Relaxed crystal structures

Sc6Al2O (Fm-3m), relaxed in r2SCAN:
{"group": "Fm-3m", "cell": {"a": 8.831}, "sites": [["Sc", "24e", 0.2489, 0, 0], ["Al", "8c", 0.25, 0.25, 0.25], ["O", "4a", 0, 0, 0]]}

HoFeCo (Imma), relaxed in r2SCAN:
{"group": "Imma", "cell": {"a": 5.184, "b": 5.211, "c": 6.969}, "sites": [["Ho", "4e", 0, 0.25, 0.6294], ["Fe", "4c", 0.25, 0.25, 0.25], ["Co", "4a", 0, 0, 0]]}

MgFeCo (Imma), relaxed in r2SCAN:
{"group": "Imma", "cell": {"a": 4.975, "b": 4.897, "c": 6.846}, "sites": [["Mg", "4e", 0, 0.25, 0.6289], ["Fe", "4c", 0.25, 0.25, 0.25], ["Co", "4a", 0, 0, 0]]}

Fe4Co3Ge (R-3m), relaxed in r2SCAN:
{"group": "R-3m", "cell": {"a": 5.131, "c": 12.396}, "sites": [["Ge", "3a", 0, 0, 0], ["Fe", "3b", 0, 0, 0.5], ["Fe", "9d", 0.5, 0, 0.5], ["Co", "9e", 0.5, 0, 0]]}

YTiO3 (Pnma), relaxed in r2SCAN:
{"group": "Pnma", "cell": {"a": 5.709, "b": 7.596, "c": 5.305}, "sites": [["Y", "4c", 0.0752, 0.25, 0.476], ["Ti", "4a", 0, 0, 0], ["O", "4c", 0.4566, 0.25, 0.6227], ["O", "8d", 0.1926, 0.5574, 0.6905]]}

K3Pd2O4 (Cmcm), relaxed in r2SCAN:
{"group": "Cmcm", "cell": {"a": 6.128, "b": 9.184, "c": 11.292}, "sites": [["K", "4c", 0, 0.2856, 0.25], ["K", "8f", 0, 0.3533, 0.5675], ["Pd", "4a", 0, 0, 0], ["Pd", "4c", 0, 0.9211, 0.25], ["O", "16h", 0.2121, 0.0848, 0.6145]]}
